Relaxed structures: Nb2VO6

In Nb2VO6, one V atom in 4 was replaced by Ti, In or Ta. All runs used one cell of 36 atoms, in which the atoms and the lattice relaxed.

Nb2VO6 (P42/mnm), spin-polarized, not the ground state, relaxed in r2SCAN:
{"group": "P4_2/mnm", "cell": {"a": 4.766, "c": 9.067}, "sites": [["Nb", "4e", 0, 0, 0.3299], ["O", "4f", 0.1917, 0.8083, 0.5], ["O", "8j", 0.2019, 0.7981, 0.1714], ["V", "2a", 0, 0, 0]]}

Nb2VO6 (P42/mnm), spin-polarized, not the ground state, relaxed in PBEsol:
{"group": "P4_2/mnm", "cell": {"a": 4.749, "c": 8.887}, "sites": [["Nb", "4e", 0, 0, 0.331], ["O", "4f", 0.2006, 0.7994, 0.5], ["O", "8j", 0.2018, 0.7982, 0.1651], ["V", "2a", 0, 0, 0]]}

Nb2VO6 (P42/mnm), spin-polarized, not the ground state, relaxed in HSE06:
{"group": "P4_2/mnm", "cell": {"a": 4.773, "c": 9.059}, "sites": [["Nb", "4e", 0, 0, 0.3299], ["O", "4f", 0.1865, 0.8135, 0.5], ["O", "8j", 0.2044, 0.7956, 0.176], ["V", "2a", 0, 0, 0]]}

Ti substituting for V in Nb2VO6 (P42/mnm), 1 in 4, spin-polarized, not the ground state, relaxed in r2SCAN:
{"group": "Immm", "cell": {"a": 6.738, "b": 6.746, "c": 18.15}, "sites": [["Nb", "4i", 0, 0, 0.1662], ["Nb", "4i", 0, 0, 0.3355], ["Nb", "4j", 0, 0.5, 0.0848], ["Nb", "4j", 0, 0.5, 0.4137], ["O", "4e", 0.1958, 0.5, 0.5], ["O", "4f", 0.1917, 0.5, 0], ["O", "8l", 0, 0.1923, 0.2503], ["O", "8l", 0, 0.1998, 0.084], ["O", "8l", 0, 0.2024, 0.4147], ["O", "8m", 0.2011, 0.5, 0.1643], ["O", "8m", 0.2019, 0.5, 0.3362], ["Ti", "2a", 0, 0, 0], ["V", "2c", 0, 0, 0.5], ["V", "4j", 0, 0.5, 0.2501]]}

Ti substituting for V in Nb2VO6 (P42/mnm), 1 in 4, spin-polarized, not the ground state, relaxed in PBEsol (doubtful):
{"group": "Immm", "cell": {"a": 6.717, "b": 6.733, "c": 17.727}, "sites": [["Nb", "4i", 0, 0, 0.1708], ["Nb", "4i", 0, 0, 0.3346], ["Nb", "4j", 0, 0.5, 0.086], ["Nb", "4j", 0, 0.5, 0.4153], ["O", "4g", 0, 0.2991, 0], ["O", "4h", 0, 0.3002, 0.5], ["O", "8l", 0, 0.2971, 0.1668], ["O", "8l", 0, 0.2978, 0.3323], ["O", "8m", 0.1991, 0, 0.0819], ["O", "8m", 0.2028, 0, 0.4193], ["O", "8m", 0.2073, 0, 0.2506], ["Ti", "2a", 0, 0, 0], ["V", "2c", 0, 0, 0.5], ["V", "4j", 0, 0.5, 0.2499]]}

Ti substituting for V in Nb2VO6 (P42/mnm), 1 in 4, spin-polarized, not the ground state, relaxed in HSE06:
{"group": "Immm", "cell": {"a": 6.732, "b": 6.745, "c": 18.187}, "sites": [["Nb", "4i", 0, 0, 0.1668], ["Nb", "4i", 0, 0, 0.3361], ["Nb", "4j", 0, 0.5, 0.0846], ["Nb", "4j", 0, 0.5, 0.4134], ["O", "4e", 0.1928, 0.5, 0.5], ["O", "4f", 0.187, 0.5, 0], ["O", "8l", 0, 0.1869, 0.2498], ["O", "8l", 0, 0.1991, 0.0864], ["O", "8l", 0, 0.2042, 0.4124], ["O", "8m", 0.2027, 0.5, 0.3383], ["O", "8m", 0.2031, 0.5, 0.1619], ["Ti", "2a", 0, 0, 0], ["V", "2c", 0, 0, 0.5], ["V", "4j", 0, 0.5, 0.2498]]}

In substituting for V in Nb2VO6 (P42/mnm), 1 in 4, spin-polarized, not the ground state, relaxed in r2SCAN:
{"group": "Immm", "cell": {"a": 6.76, "b": 6.762, "c": 18.347}, "sites": [["In", "2a", 0, 0, 0], ["Nb", "4i", 0, 0, 0.172], ["Nb", "4i", 0, 0, 0.3388], ["Nb", "4j", 0, 0.5, 0.0856], ["Nb", "4j", 0, 0.5, 0.4131], ["O", "4e", 0.1854, 0.5, 0.5], ["O", "4f", 0.1889, 0.5, 0], ["O", "8l", 0, 0.1919, 0.2516], ["O", "8l", 0, 0.2017, 0.4149], ["O", "8l", 0, 0.2035, 0.0907], ["O", "8m", 0.2016, 0.5, 0.3365], ["O", "8m", 0.2023, 0.5, 0.1646], ["V", "2c", 0, 0, 0.5], ["V", "4j", 0, 0.5, 0.2499]]}

In substituting for V in Nb2VO6 (P42/mnm), 1 in 4, spin-polarized, not the ground state, relaxed in PBEsol:
{"group": "Immm", "cell": {"a": 6.737, "b": 6.744, "c": 17.967}, "sites": [["In", "2a", 0, 0, 0], ["Nb", "4i", 0, 0, 0.1763], ["Nb", "4i", 0, 0, 0.3382], ["Nb", "4j", 0, 0.5, 0.0874], ["Nb", "4j", 0, 0.5, 0.4149], ["O", "4g", 0, 0.3135, 0], ["O", "4h", 0, 0.3026, 0.5], ["O", "8l", 0, 0.2955, 0.3309], ["O", "8l", 0, 0.2985, 0.1665], ["O", "8m", 0.203, 0, 0.4198], ["O", "8m", 0.2063, 0, 0.0917], ["O", "8m", 0.207, 0, 0.2525], ["V", "2c", 0, 0, 0.5], ["V", "4j", 0, 0.5, 0.2517]]}

In substituting for V in Nb2VO6 (P42/mnm), 1 in 4, spin-polarized, not the ground state, relaxed in HSE06:
{"group": "Immm", "cell": {"a": 6.756, "b": 6.765, "c": 18.332}, "sites": [["In", "2a", 0, 0, 0], ["Nb", "4i", 0, 0, 0.1714], ["Nb", "4i", 0, 0, 0.3386], ["Nb", "4j", 0, 0.5, 0.0854], ["Nb", "4j", 0, 0.5, 0.4131], ["O", "4e", 0.1837, 0.5, 0.5], ["O", "4f", 0.1854, 0.5, 0], ["O", "8l", 0, 0.187, 0.2512], ["O", "8l", 0, 0.2029, 0.4126], ["O", "8l", 0, 0.2037, 0.0906], ["O", "8m", 0.2032, 0.5, 0.1621], ["O", "8m", 0.2035, 0.5, 0.3385], ["V", "2c", 0, 0, 0.5], ["V", "4j", 0, 0.5, 0.25]]}

Ta substituting for V in Nb2VO6 (P42/mnm), 1 in 4, spin-polarized, not the ground state, relaxed in r2SCAN:
{"group": "Immm", "cell": {"a": 6.749, "b": 6.791, "c": 18.001}, "sites": [["Nb", "4i", 0, 0, 0.1793], ["Nb", "4i", 0, 0, 0.3324], ["Nb", "4j", 0, 0.5, 0.0854], ["Nb", "4j", 0, 0.5, 0.4113], ["O", "4e", 0.2007, 0.5, 0.5], ["O", "4f", 0.1908, 0.5, 0], ["O", "8l", 0, 0.1985, 0.081], ["O", "8l", 0, 0.2075, 0.419], ["O", "8l", 0, 0.2133, 0.2525], ["O", "8m", 0.2004, 0.5, 0.1647], ["O", "8m", 0.2075, 0.5, 0.3355], ["Ta", "2a", 0, 0, 0], ["V", "2c", 0, 0, 0.5], ["V", "4j", 0, 0.5, 0.2517]]}

Ta substituting for V in Nb2VO6 (P42/mnm), 1 in 4, spin-polarized, not the ground state, relaxed in PBEsol (doubtful):
{"group": "Immm", "cell": {"a": 6.773, "b": 6.774, "c": 17.634}, "sites": [["Nb", "4i", 0, 0, 0.1792], ["Nb", "4i", 0, 0, 0.3339], ["Nb", "4j", 0, 0.5, 0.0879], ["Nb", "4j", 0, 0.5, 0.4131], ["O", "4g", 0, 0.2937, 0], ["O", "4h", 0, 0.3042, 0.5], ["O", "8l", 0, 0.2913, 0.1655], ["O", "8l", 0, 0.2981, 0.3326], ["O", "8m", 0.2007, 0, 0.0822], ["O", "8m", 0.2058, 0, 0.4213], ["O", "8m", 0.2179, 0, 0.2518], ["Ta", "2a", 0, 0, 0], ["V", "2c", 0, 0, 0.5], ["V", "4j", 0, 0.5, 0.2454]]}

Ta substituting for V in Nb2VO6 (P42/mnm), 1 in 4, spin-polarized, not the ground state, relaxed in HSE06:
{"group": "Immm", "cell": {"a": 6.728, "b": 6.786, "c": 17.979}, "sites": [["Nb", "4i", 0, 0, 0.1804], ["Nb", "4i", 0, 0, 0.3279], ["Nb", "4j", 0, 0.5, 0.0855], ["Nb", "4j", 0, 0.5, 0.4111], ["O", "4e", 0.1994, 0.5, 0.5], ["O", "4f", 0.1885, 0.5, 0], ["O", "8l", 0, 0.2001, 0.0801], ["O", "8l", 0, 0.2076, 0.4196], ["O", "8l", 0, 0.2143, 0.2532], ["O", "8m", 0.2016, 0.5, 0.1619], ["O", "8m", 0.2087, 0.5, 0.3375], ["Ta", "2a", 0, 0, 0], ["V", "2c", 0, 0, 0.5], ["V", "4j", 0, 0.5, 0.2513]]}
